Relaxed structures from a DFT study of Zn on Ru's site at the coherent twin boundary on (10-12) in Ru (P63/mmc)

They can include metastable forms and reference structures, such as a clean host or a free molecule. Learned potentials proposed many of the starting structures, and made any amorphous part.

A guest at one site (Ru263Zn), relaxed in r2SCAN:
264
Lattice="8.1128 -6.3332 0 8.1128 6.3332 0 0 0 34.8499" pbc="T T T"
Ru 8.113 5.915 0.434
Ru 2.701 -0.397 0.461
Ru 5.407 -0.399 0.462
Ru 8.113 -0.403 0.461
Ru 10.818 -0.399 0.462
Ru 13.524 -0.397 0.461
Ru 5.391 -4.153 0.984
Ru 10.835 -4.153 0.984
Zn 8.113 -4.147 0.979
Ru 5.389 2.188 0.978
Ru 8.113 2.182 0.98
Ru 10.836 2.188 0.978
Ru 4.057 -2.137 2.019
Ru 6.758 -2.117 2.044
Ru 9.467 -2.117 2.044
Ru 12.169 -2.137 2.019
Ru 6.761 4.187 2.017
Ru 9.465 4.187 2.017
Ru 1.366 0.444 2.567
Ru 14.86 0.444 2.567
Ru 4.054 0.453 2.559
Ru 6.762 0.462 2.559
Ru 9.464 0.462 2.559
Ru 12.171 0.453 2.559
Ru 5.413 -3.86 3.615
Ru 10.813 -3.86 3.615
Ru 8.113 -3.837 3.64
Ru 5.408 2.478 3.617
Ru 8.113 2.466 3.611
Ru 10.818 2.478 3.617
Ru 2.693 -1.258 4.1
Ru 5.403 -1.269 4.117
Ru 8.113 -1.276 4.101
Ru 10.823 -1.269 4.117
Ru 13.533 -1.258 4.1
Ru 8.113 5.064 4.109
Ru 1.352 0.722 5.195
Ru 4.055 0.721 5.193
Ru 6.759 0.72 5.19
Ru 9.467 0.72 5.19
Ru 12.17 0.721 5.193
Ru 14.874 0.722 5.195
Ru 4.06 -3.034 5.718
Ru 6.76 -3.03 5.728
Ru 9.466 -3.03 5.728
Ru 12.165 -3.034 5.718
Ru 6.763 3.301 5.724
Ru 9.463 3.301 5.724
Ru 2.705 -1.038 6.687
Ru 5.41 -1.041 6.685
Ru 8.113 -1.031 6.691
Ru 10.816 -1.041 6.685
Ru 13.521 -1.038 6.687
Ru 8.113 5.296 6.69
Ru 8.113 -4.637 7.333
Ru 2.705 1.696 7.334
Ru 5.409 1.705 7.335
Ru 8.113 1.686 7.321
Ru 10.816 1.705 7.335
Ru 13.521 1.696 7.334
Ru 4.057 -2.746 8.643
Ru 6.76 -2.743 8.647
Ru 9.466 -2.743 8.647
Ru 12.169 -2.746 8.643
Ru 1.35 -0.156 8.638
Ru 4.06 -0.157 8.637
Ru 6.754 -0.154 8.64
Ru 9.472 -0.154 8.64
Ru 12.165 -0.157 8.637
Ru 14.876 -0.156 8.638
Ru 6.761 3.589 8.646
Ru 9.465 3.589 8.646
Ru 5.408 1.696 9.949
Ru 10.818 1.696 9.949
Ru 8.113 -4.638 9.952
Ru 2.704 1.692 9.952
Ru 8.113 1.688 9.955
Ru 13.522 1.692 9.952
Ru 2.705 -1.033 10.588
Ru 5.408 -1.032 10.592
Ru 8.113 -1.029 10.588
Ru 10.817 -1.032 10.592
Ru 13.521 -1.033 10.588
Ru 8.113 5.301 10.59
Ru 4.057 -3.03 11.56
Ru 6.761 -3.03 11.559
Ru 9.465 -3.03 11.559
Ru 12.169 -3.03 11.56
Ru 6.761 3.303 11.558
Ru 9.465 3.303 11.558
Ru 1.352 0.722 12.091
Ru 4.056 0.721 12.092
Ru 6.76 0.722 12.092
Ru 9.465 0.722 12.092
Ru 12.169 0.721 12.092
Ru 14.873 0.722 12.091
Ru 2.704 -1.269 13.168
Ru 5.409 -1.269 13.169
Ru 8.113 -1.269 13.169
Ru 10.817 -1.269 13.169
Ru 13.521 -1.269 13.168
Ru 8.113 5.064 13.169
Ru 5.409 -3.858 13.665
Ru 8.113 -3.857 13.663
Ru 10.817 -3.858 13.665
Ru 5.408 2.476 13.664
Ru 8.113 2.475 13.664
Ru 10.817 2.476 13.664
Ru 1.352 0.457 14.721
Ru 4.056 0.456 14.722
Ru 6.761 0.457 14.721
Ru 9.465 0.457 14.721
Ru 12.169 0.456 14.722
Ru 14.874 0.457 14.721
Ru 4.056 -2.137 15.262
Ru 6.761 -2.136 15.262
Ru 9.465 -2.136 15.262
Ru 12.169 -2.137 15.262
Ru 6.761 4.197 15.262
Ru 9.465 4.197 15.262
Ru 5.408 -4.145 16.298
Ru 8.113 -4.145 16.299
Ru 10.817 -4.145 16.298
Ru 5.409 2.188 16.299
Ru 8.113 2.188 16.299
Ru 10.817 2.188 16.299
Ru 2.704 -0.396 16.818
Ru 5.409 -0.396 16.818
Ru 8.113 -0.396 16.819
Ru 10.817 -0.396 16.818
Ru 13.522 -0.396 16.818
Ru 8.113 5.938 16.818
Ru 4.056 -2.416 17.885
Ru 6.761 -2.416 17.885
Ru 9.465 -2.416 17.885
Ru 12.169 -2.416 17.885
Ru 6.761 3.917 17.885
Ru 9.465 3.917 17.885
Ru 6.761 -5 18.404
Ru 9.465 -5 18.404
Ru 4.056 1.333 18.404
Ru 6.761 1.333 18.404
Ru 9.465 1.333 18.404
Ru 12.169 1.333 18.404
Ru 2.704 -0.675 19.441
Ru 5.409 -0.676 19.441
Ru 8.113 -0.675 19.441
Ru 10.817 -0.676 19.441
Ru 13.521 -0.675 19.441
Ru 8.113 5.657 19.442
Ru 5.408 -3.269 19.982
Ru 8.113 -3.269 19.982
Ru 10.817 -3.269 19.982
Ru 5.408 3.064 19.982
Ru 8.113 3.065 19.982
Ru 10.817 3.064 19.982
Ru 1.352 1.046 21.04
Ru 4.057 1.046 21.04
Ru 6.76 1.046 21.039
Ru 9.465 1.046 21.039
Ru 12.169 1.046 21.04
Ru 14.874 1.046 21.04
Ru 4.056 -1.543 21.534
Ru 6.76 -1.544 21.534
Ru 9.465 -1.544 21.534
Ru 12.169 -1.543 21.534
Ru 6.761 4.789 21.534
Ru 9.465 4.789 21.534
Ru 5.409 -3.533 22.614
Ru 8.113 -3.533 22.613
Ru 10.817 -3.533 22.614
Ru 5.408 2.8 22.613
Ru 8.113 2.799 22.614
Ru 10.817 2.8 22.613
Ru 8.113 -6.115 23.144
Ru 2.705 0.219 23.143
Ru 5.409 0.218 23.143
Ru 8.113 0.218 23.141
Ru 10.817 0.218 23.143
Ru 13.521 0.219 23.143
Ru 4.057 -1.779 24.113
Ru 6.76 -1.78 24.113
Ru 9.466 -1.78 24.113
Ru 12.169 -1.779 24.113
Ru 6.76 4.554 24.112
Ru 9.465 4.554 24.112
Ru 6.761 -4.511 24.755
Ru 9.465 -4.511 24.755
Ru 4.056 1.822 24.756
Ru 6.761 1.821 24.754
Ru 9.464 1.821 24.754
Ru 12.169 1.822 24.756
Ru 5.409 -2.659 26.063
Ru 8.113 -2.657 26.063
Ru 10.817 -2.659 26.063
Ru 2.704 -0.069 26.069
Ru 5.409 -0.07 26.063
Ru 8.113 -0.064 26.074
Ru 10.817 -0.07 26.063
Ru 13.522 -0.069 26.069
Ru 5.41 3.675 26.063
Ru 8.113 3.675 26.062
Ru 10.816 3.675 26.063
Ru 8.113 6.264 26.062
Ru 6.761 -4.511 27.374
Ru 9.464 -4.511 27.374
Ru 4.058 1.823 27.374
Ru 6.761 1.821 27.369
Ru 9.465 1.821 27.369
Ru 12.168 1.823 27.374
Ru 4.056 -1.784 28.013
Ru 6.76 -1.786 28.015
Ru 9.466 -1.786 28.015
Ru 12.169 -1.784 28.013
Ru 6.762 4.546 28.014
Ru 9.464 4.546 28.014
Ru 8.113 -6.114 28.991
Ru 2.704 0.213 28.98
Ru 5.409 0.214 28.985
Ru 8.113 0.213 28.977
Ru 10.817 0.214 28.985
Ru 13.522 0.213 28.98
Ru 5.408 -3.538 29.516
Ru 8.113 -3.537 29.517
Ru 10.817 -3.538 29.516
Ru 5.411 2.793 29.513
Ru 8.113 2.804 29.525
Ru 10.815 2.793 29.513
Ru 4.059 -1.548 30.592
Ru 6.762 -1.549 30.592
Ru 9.464 -1.549 30.592
Ru 12.167 -1.548 30.592
Ru 6.76 4.786 30.594
Ru 9.466 4.786 30.594
Ru 1.355 1.04 31.082
Ru 4.058 1.044 31.088
Ru 6.76 1.038 31.084
Ru 9.466 1.038 31.084
Ru 12.168 1.044 31.088
Ru 14.87 1.04 31.082
Ru 5.407 -3.276 32.144
Ru 8.113 -3.275 32.149
Ru 10.819 -3.276 32.144
Ru 8.113 3.057 32.145
Ru 5.41 3.066 32.153
Ru 10.815 3.066 32.153
Ru 2.709 -0.684 32.68
Ru 5.418 -0.692 32.697
Ru 8.113 -0.68 32.688
Ru 10.808 -0.692 32.697
Ru 13.516 -0.684 32.68
Ru 8.113 5.661 32.693
Ru 6.759 -5.027 33.701
Ru 9.466 -5.027 33.701
Ru 4.06 1.326 33.72
Ru 6.76 1.329 33.727
Ru 9.466 1.329 33.727
Ru 12.166 1.326 33.72
Ru 4.058 -2.419 34.245
Ru 6.756 -2.407 34.233
Ru 9.469 -2.407 34.233
Ru 12.168 -2.419 34.245
Ru 6.762 3.91 34.242
Ru 9.464 3.91 34.242

A guest at one site (Ru263Zn), relaxed in r2SCAN:
264
Lattice="8.1128 -6.3332 0 8.1128 6.3332 0 0 0 34.8499" pbc="T T T"
Ru 2.725 -0.398 0.462
Ru 5.388 -0.394 0.459
Zn 8.113 -0.399 0.459
Ru 10.837 -0.394 0.459
Ru 13.501 -0.398 0.462
Ru 8.113 5.939 0.46
Ru 5.407 -4.146 0.979
Ru 8.113 -4.144 0.979
Ru 10.819 -4.146 0.979
Ru 5.413 2.185 0.979
Ru 8.113 2.211 1.003
Ru 10.812 2.185 0.979
Ru 6.757 -2.151 2.029
Ru 9.469 -2.151 2.029
Ru 4.058 -2.139 2.016
Ru 12.167 -2.139 2.016
Ru 6.761 4.203 2.022
Ru 9.465 4.203 2.022
Ru 1.353 0.458 2.556
Ru 4.052 0.46 2.564
Ru 6.761 0.482 2.586
Ru 9.464 0.482 2.586
Ru 12.173 0.46 2.564
Ru 14.872 0.458 2.556
Ru 8.113 -3.857 3.617
Ru 5.419 -3.844 3.605
Ru 10.807 -3.844 3.605
Ru 5.404 2.48 3.619
Ru 8.113 2.468 3.607
Ru 10.822 2.48 3.619
Ru 2.702 -1.272 4.105
Ru 5.408 -1.264 4.11
Ru 8.113 -1.267 4.104
Ru 10.817 -1.264 4.11
Ru 13.523 -1.272 4.105
Ru 8.113 5.07 4.111
Ru 1.354 0.723 5.194
Ru 4.056 0.72 5.191
Ru 6.757 0.725 5.197
Ru 9.469 0.725 5.197
Ru 12.17 0.72 5.191
Ru 14.872 0.723 5.194
Ru 4.058 -3.029 5.72
Ru 6.761 -3.027 5.724
Ru 9.465 -3.027 5.724
Ru 12.167 -3.029 5.72
Ru 6.759 3.304 5.72
Ru 9.467 3.304 5.72
Ru 2.703 -1.028 6.691
Ru 5.407 -1.033 6.689
Ru 8.113 -1.028 6.686
Ru 10.819 -1.033 6.689
Ru 13.523 -1.028 6.691
Ru 8.113 5.295 6.685
Ru 8.113 -4.631 7.333
Ru 2.704 1.696 7.328
Ru 5.407 1.701 7.332
Ru 8.113 1.689 7.321
Ru 10.819 1.701 7.332
Ru 13.522 1.696 7.328
Ru 4.058 -2.746 8.648
Ru 6.759 -2.745 8.639
Ru 9.467 -2.745 8.639
Ru 12.168 -2.746 8.648
Ru 1.351 -0.155 8.642
Ru 4.057 -0.157 8.641
Ru 6.759 -0.156 8.64
Ru 9.467 -0.156 8.64
Ru 12.169 -0.157 8.641
Ru 14.874 -0.155 8.642
Ru 6.76 3.592 8.647
Ru 9.465 3.592 8.647
Ru 8.113 -4.636 9.945
Ru 5.408 1.696 9.949
Ru 8.113 1.695 9.946
Ru 10.817 1.696 9.949
Ru 2.704 1.694 9.95
Ru 13.522 1.694 9.95
Ru 2.704 -1.035 10.591
Ru 5.409 -1.034 10.591
Ru 8.113 -1.035 10.59
Ru 10.817 -1.034 10.591
Ru 13.522 -1.035 10.591
Ru 8.113 5.297 10.59
Ru 4.057 -3.032 11.56
Ru 6.76 -3.033 11.561
Ru 9.465 -3.033 11.561
Ru 12.169 -3.032 11.56
Ru 6.761 3.3 11.559
Ru 9.464 3.3 11.559
Ru 1.352 0.72 12.091
Ru 4.057 0.719 12.092
Ru 6.762 0.719 12.091
Ru 9.464 0.719 12.091
Ru 12.169 0.719 12.092
Ru 14.874 0.72 12.091
Ru 2.704 -1.271 13.17
Ru 5.409 -1.271 13.169
Ru 8.113 -1.271 13.17
Ru 10.817 -1.271 13.169
Ru 13.521 -1.271 13.17
Ru 8.113 5.063 13.168
Ru 5.408 -3.86 13.664
Ru 8.113 -3.86 13.664
Ru 10.817 -3.86 13.664
Ru 5.408 2.473 13.663
Ru 8.113 2.473 13.664
Ru 10.817 2.473 13.663
Ru 1.352 0.454 14.721
Ru 4.056 0.454 14.722
Ru 6.761 0.454 14.722
Ru 9.465 0.454 14.722
Ru 12.169 0.454 14.722
Ru 14.874 0.454 14.721
Ru 4.056 -2.139 15.262
Ru 6.761 -2.139 15.262
Ru 9.465 -2.139 15.262
Ru 12.169 -2.139 15.262
Ru 6.76 4.194 15.262
Ru 9.465 4.194 15.262
Ru 5.409 -4.147 16.299
Ru 8.113 -4.147 16.3
Ru 10.817 -4.147 16.299
Ru 5.409 2.186 16.3
Ru 8.113 2.186 16.299
Ru 10.817 2.186 16.3
Ru 2.704 -0.398 16.819
Ru 5.409 -0.398 16.818
Ru 8.113 -0.399 16.819
Ru 10.817 -0.398 16.818
Ru 13.521 -0.398 16.819
Ru 8.113 5.935 16.819
Ru 4.056 -2.419 17.885
Ru 6.761 -2.419 17.885
Ru 9.465 -2.419 17.885
Ru 12.169 -2.419 17.885
Ru 6.761 3.915 17.885
Ru 9.465 3.915 17.885
Ru 6.761 -5.003 18.405
Ru 9.465 -5.003 18.405
Ru 4.056 1.331 18.404
Ru 6.761 1.331 18.404
Ru 9.465 1.331 18.404
Ru 12.169 1.331 18.404
Ru 2.704 -0.678 19.441
Ru 5.409 -0.678 19.442
Ru 8.113 -0.678 19.441
Ru 10.817 -0.678 19.442
Ru 13.521 -0.678 19.441
Ru 8.113 5.655 19.442
Ru 5.408 -3.271 19.982
Ru 8.113 -3.271 19.983
Ru 10.817 -3.271 19.982
Ru 5.409 3.062 19.982
Ru 8.113 3.062 19.982
Ru 10.817 3.062 19.982
Ru 1.352 1.043 21.04
Ru 4.057 1.043 21.04
Ru 6.761 1.043 21.04
Ru 9.465 1.043 21.04
Ru 12.169 1.043 21.04
Ru 14.874 1.043 21.04
Ru 4.056 -1.546 21.534
Ru 6.761 -1.546 21.534
Ru 9.465 -1.546 21.534
Ru 12.169 -1.546 21.534
Ru 6.76 4.787 21.534
Ru 9.465 4.787 21.534
Ru 5.408 -3.536 22.613
Ru 8.113 -3.535 22.612
Ru 10.817 -3.536 22.613
Ru 5.408 2.797 22.613
Ru 8.113 2.798 22.613
Ru 10.817 2.797 22.613
Ru 8.113 -6.118 23.146
Ru 2.705 0.216 23.144
Ru 5.409 0.216 23.145
Ru 8.113 0.216 23.144
Ru 10.817 0.216 23.145
Ru 13.521 0.216 23.144
Ru 4.057 -1.783 24.114
Ru 6.761 -1.782 24.113
Ru 9.465 -1.782 24.113
Ru 12.169 -1.783 24.114
Ru 6.761 4.551 24.113
Ru 9.465 4.551 24.113
Ru 6.759 -4.512 24.754
Ru 9.466 -4.512 24.754
Ru 4.056 1.822 24.754
Ru 6.76 1.821 24.755
Ru 9.465 1.821 24.755
Ru 12.169 1.822 24.754
Ru 5.41 -2.659 26.064
Ru 8.113 -2.66 26.064
Ru 10.816 -2.659 26.064
Ru 2.704 -0.069 26.068
Ru 5.409 -0.069 26.063
Ru 8.113 -0.07 26.064
Ru 10.817 -0.069 26.063
Ru 13.521 -0.069 26.068
Ru 5.408 3.675 26.063
Ru 8.113 3.675 26.064
Ru 10.817 3.675 26.063
Ru 8.113 6.263 26.053
Ru 6.761 -4.517 27.37
Ru 9.464 -4.517 27.37
Ru 4.055 1.823 27.375
Ru 6.76 1.822 27.374
Ru 9.465 1.822 27.374
Ru 12.171 1.823 27.375
Ru 4.056 -1.785 28.017
Ru 6.762 -1.782 28.013
Ru 9.464 -1.782 28.013
Ru 12.169 -1.785 28.017
Ru 6.76 4.549 28.013
Ru 9.466 4.549 28.013
Ru 8.113 -6.113 28.994
Ru 2.702 0.212 28.979
Ru 5.408 0.216 28.982
Ru 8.113 0.217 28.983
Ru 10.818 0.216 28.982
Ru 13.524 0.212 28.979
Ru 5.409 -3.533 29.522
Ru 8.113 -3.537 29.512
Ru 10.817 -3.533 29.522
Ru 5.408 2.797 29.518
Ru 8.113 2.798 29.515
Ru 10.818 2.797 29.518
Ru 4.059 -1.545 30.596
Ru 6.759 -1.549 30.59
Ru 9.467 -1.549 30.59
Ru 12.167 -1.545 30.596
Ru 6.761 4.786 30.59
Ru 9.464 4.786 30.59
Ru 1.354 1.043 31.088
Ru 4.055 1.041 31.086
Ru 6.762 1.042 31.084
Ru 9.464 1.042 31.084
Ru 12.171 1.041 31.086
Ru 14.872 1.043 31.088
Ru 5.403 -3.272 32.141
Ru 10.822 -3.272 32.141
Ru 8.113 3.061 32.149
Ru 8.113 -3.265 32.153
Ru 5.42 3.05 32.155
Ru 10.806 3.05 32.155
Ru 2.705 -0.683 32.684
Ru 5.411 -0.678 32.69
Ru 8.113 -0.7 32.663
Ru 10.815 -0.678 32.69
Ru 13.521 -0.683 32.684
Ru 8.113 5.661 32.689
Ru 6.763 -5.009 33.725
Ru 9.463 -5.009 33.725
Ru 4.057 1.331 33.725
Ru 6.748 1.341 33.716
Ru 9.477 1.341 33.716
Ru 12.169 1.331 33.725
Ru 4.056 -2.42 34.242
Ru 6.76 -2.437 34.219
Ru 9.466 -2.437 34.219
Ru 12.169 -2.42 34.242
Ru 6.761 3.921 34.246
Ru 9.465 3.921 34.246
